Relaxed crystal structures

Pr2SiO4(CN2) (P-1), relaxed in r2SCAN:
{"group": "P-1", "cell": {"a": 6.48, "b": 6.739, "c": 6.776, "alpha": 86.24, "beta": 72.93, "gamma": 74.17}, "sites": [["Pr", "2i", 0.0456, 0.1787, 0.2148], ["Pr", "2i", 0.4363, 0.2637, 0.6696], ["Si", "2i", 0.457, 0.7986, 0.8128], ["C", "2i", 0.0636, 0.6787, 0.3052], ["O", "2i", 0.2249, 0.9835, 0.8855], ["O", "2i", 0.3631, 0.111, 0.3719], ["O", "2i", 0.3865, 0.6331, 0.6969], ["O", "2i", 0.4116, 0.2732, 0.0178], ["N", "2i", 0.0218, 0.4333, 0.7602], ["N", "2i", 0.1406, 0.798, 0.3737]]}

Al3SiCN3 (P3m1), relaxed in r2SCAN:
{"group": "P3m1", "cell": {"a": 3.094, "c": 20.032}, "sites": [["Si", "1a", 0, 0, 0], ["C", "1a", 0, 0, 0.0984], ["Si", "1b", "1/3", "2/3", 0.1251], ["N", "1b", "1/3", "2/3", 0.2164], ["Al", "1a", 0, 0, 0.2466], ["N", "1a", 0, 0, 0.3404], ["Al", "1b", "1/3", "2/3", 0.3716], ["N", "1b", "1/3", "2/3", 0.4654], ["Al", "1a", 0, 0, 0.4966], ["N", "1a", 0, 0, 0.5903], ["Al", "1b", "1/3", "2/3", 0.6215], ["N", "1b", "1/3", "2/3", 0.7153], ["Al", "1a", 0, 0, 0.7465], ["N", "1a", 0, 0, 0.8403], ["Al", "1b", "1/3", "2/3", 0.8718], ["C", "1b", "1/3", "2/3", 0.9729]]}

AlSi34BC34N2 (P3m1), relaxed in r2SCAN:
{"group": "P3m1", "cell": {"a": 9.186, "c": 10.074}, "sites": [["B", "1a", 0, 0, 0.008], ["N", "1a", 0, 0, 0.234], ["Al", "1a", 0, 0, 0.5329], ["N", "1a", 0, 0, 0.7288], ["Si", "1b", "1/3", "2/3", 0.035], ["Si", "1c", "2/3", "1/3", 0.0345], ["Si", "6e", 0.329, -0.0009, 0.0341], ["C", "1b", "1/3", "2/3", 0.2221], ["C", "1c", "2/3", "1/3", 0.2216], ["C", "6e", 0.3313, 0.0005, 0.2209], ["Si", "1b", "1/3", "2/3", 0.5335], ["Si", "1c", "2/3", "1/3", 0.5337], ["Si", "6e", 0.3324, -0.0009, 0.5331], ["C", "1b", "1/3", "2/3", 0.7213], ["C", "1c", "2/3", "1/3", 0.7212], ["C", "6e", 0.3311, -0.0001, 0.7219], ["Si", "3d", 0.11, 0.89, 0.2863], ["Si", "3d", 0.4446, 0.5554, 0.2848], ["Si", "3d", 0.7778, 0.2222, 0.2845], ["C", "3d", 0.1154, 0.8846, 0.4704], ["C", "3d", 0.4449, 0.5551, 0.4728], ["C", "3d", 0.7778, 0.2222, 0.4722], ["Si", "3d", 0.8895, 0.1105, 0.7875], ["Si", "3d", 0.5558, 0.4442, 0.7848], ["Si", "3d", 0.2224, 0.7776, 0.7849], ["C", "3d", 0.8971, 0.1029, 0.9746], ["C", "3d", 0.5554, 0.4446, 0.9725], ["C", "3d", 0.2225, 0.7775, 0.9723]]}

AlSi38BC38N2 (Pm), relaxed in r2SCAN:
{"group": "Pm", "cell": {"a": 10.612, "b": 15.308, "c": 5.03, "beta": 89.96}, "sites": [["B", "1a", 0, 0, 0.975], ["N", "1a", 0.9961, 0, 0.3357], ["Al", "1a", 0.1645, 0, 0.4846], ["N", "1a", 0.1597, 0, 0.8807], ["Si", "2c", 0.0042, 0.1962, -0.0226], ["Si", "2c", 0.004, 0.3989, -0.0216], ["Si", "1a", 0.5029, 0, -0.0211], ["Si", "2c", 0.5035, 0.1983, -0.0209], ["Si", "2c", 0.5041, 0.3996, -0.0212], ["Si", "2c", 0.2496, 0.0988, -0.0148], ["Si", "2c", 0.2541, 0.299, -0.0207], ["Si", "1b", 0.2538, 0.5, -0.021], ["Si", "2c", 0.758, 0.0975, -0.0229], ["Si", "2c", 0.7539, 0.2989, -0.0216], ["Si", "1b", 0.7542, 0.5, -0.0215], ["C", "2c", 0.0039, 0.1972, 0.3544], ["C", "2c", 0.0038, 0.3991, 0.3547], ["C", "1a", 0.5033, 0, 0.3542], ["C", "2c", 0.5048, 0.1993, 0.3552], ["C", "2c", 0.5041, 0.3998, 0.3547], ["C", "2c", 0.2542, 0.1025, 0.3536], ["C", "2c", 0.2539, 0.3003, 0.355], ["C", "1b", 0.2538, 0.5, 0.3548], ["C", "2c", 0.7556, 0.099, 0.3543], ["C", "2c", 0.7542, 0.2994, 0.3542], ["C", "1b", 0.754, 0.5, 0.3545], ["Si", "2c", 0.1711, 0.1998, 0.4777], ["Si", "2c", 0.1707, 0.3999, 0.4786], ["Si", "1a", 0.6697, 0, 0.4784], ["Si", "2c", 0.6714, 0.1991, 0.4782], ["Si", "2c", 0.6709, 0.3997, 0.4785], ["Si", "2c", 0.4186, 0.0997, 0.4776], ["Si", "2c", 0.4209, 0.2995, 0.4786], ["Si", "1b", 0.4207, 0.5, 0.4787], ["Si", "2c", 0.9214, 0.0968, 0.4777], ["Si", "2c", 0.9206, 0.2984, 0.4783], ["Si", "1b", 0.9207, 0.5, 0.4784], ["C", "2c", 0.1702, 0.1985, 0.8537], ["C", "2c", 0.1708, 0.3994, 0.8545], ["C", "1a", 0.6696, 0, 0.8539], ["C", "2c", 0.672, 0.1979, 0.8544], ["C", "2c", 0.6711, 0.3995, 0.8545], ["C", "2c", 0.4163, 0.0983, 0.8543], ["C", "2c", 0.4212, 0.2991, 0.8548], ["C", "1b", 0.4208, 0.5, 0.8548], ["C", "2c", 0.9289, 0.0908, 0.8585], ["C", "2c", 0.9208, 0.2976, 0.8545], ["C", "1b", 0.9211, 0.5, 0.8546]]}

SiC (F-43m), relaxed in PBEsol:
{"group": "F-43m", "cell": {"a": 4.357}, "sites": [["Si", "4a", 0, 0, 0], ["C", "4c", 0.25, 0.25, 0.25]]}

AlSi38BC38N2 (Pm), relaxed in r2SCAN:
{"group": "Pm", "cell": {"a": 10.614, "b": 6.142, "c": 12.661, "beta": 98.07}, "sites": [["Si", "1a", 0.002, 0, 0.002], ["Si", "1b", -0.0021, 0.5, -0.0007], ["Si", "1a", 0.4997, 0, -0.0019], ["Si", "1b", 0.499, 0.5, -0.0011], ["Si", "2c", 0.2486, 0.2457, 0.0016], ["Si", "2c", 0.7497, 0.25, -0.0012], ["C", "1a", 0.0389, 0, 0.152], ["C", "1b", 0.019, 0.5, 0.1458], ["C", "1a", 0.5223, 0, 0.1479], ["C", "1b", 0.5187, 0.5, 0.1486], ["N", "2c", 0.2752, 0.2315, 0.1478], ["C", "2c", 0.7744, 0.2482, 0.1487], ["B", "1a", 0.1964, 0, 0.2006], ["Al", "1b", 0.1993, 0.5, 0.1984], ["Si", "1a", 0.6992, 0, 0.1989], ["Si", "1b", 0.6992, 0.5, 0.1991], ["Si", "2c", 0.4458, 0.2452, 0.1981], ["Si", "2c", 0.9531, 0.2491, 0.1985], ["C", "1a", 0.2234, 0, 0.3365], ["C", "1b", 0.2262, 0.5, 0.3532], ["C", "1a", 0.724, 0, 0.3492], ["C", "1b", 0.7239, 0.5, 0.3491], ["C", "2c", 0.4726, 0.2495, 0.3472], ["C", "2c", 0.9746, 0.2507, 0.349], ["Si", "1a", 0.0676, 0, 0.3948], ["Si", "1b", 0.0673, 0.5, 0.3988], ["Si", "1a", 0.565, 0, 0.3978], ["Si", "1b", 0.5645, 0.5, 0.3973], ["Si", "2c", 0.3135, 0.2479, 0.3962], ["Si", "2c", 0.8165, 0.2501, 0.3984], ["C", "1a", 0.0919, 0, 0.547], ["C", "1b", 0.0908, 0.5, 0.5495], ["C", "1a", 0.5902, 0, 0.548], ["C", "1b", 0.5899, 0.5, 0.5478], ["C", "2c", 0.3404, 0.2475, 0.5477], ["C", "2c", 0.841, 0.2501, 0.5488], ["Si", "1a", 0.9332, 0, 0.5977], ["Si", "1b", 0.9328, 0.5, 0.5989], ["Si", "1a", 0.432, 0, 0.5983], ["Si", "1b", 0.4308, 0.5, 0.597], ["Si", "2c", 0.1826, 0.2498, 0.5981], ["Si", "2c", 0.6821, 0.2498, 0.5978], ["C", "1a", 0.9583, 0, 0.7487], ["C", "1b", 0.9577, 0.5, 0.7495], ["C", "1a", 0.4573, 0, 0.749], ["C", "1b", 0.4564, 0.5, 0.7486], ["C", "2c", 0.2077, 0.2499, 0.7493], ["C", "2c", 0.7072, 0.2496, 0.7481], ["Si", "1a", 0.7998, 0, 0.7988], ["Si", "1b", 0.7985, 0.5, 0.7982], ["Si", "1a", 0.299, 0, 0.799], ["Si", "1b", 0.2983, 0.5, 0.8002], ["Si", "2c", 0.0496, 0.2498, 0.7996], ["Si", "2c", 0.5489, 0.2502, 0.7983], ["C", "1a", 0.8258, 0, 0.9502], ["C", "1b", 0.8232, 0.5, 0.9479], ["C", "1a", 0.3241, 0, 0.9506], ["C", "1b", 0.3229, 0.5, 0.9541], ["C", "2c", 0.0752, 0.2499, 0.9508], ["C", "2c", 0.5739, 0.2503, 0.9491]]}
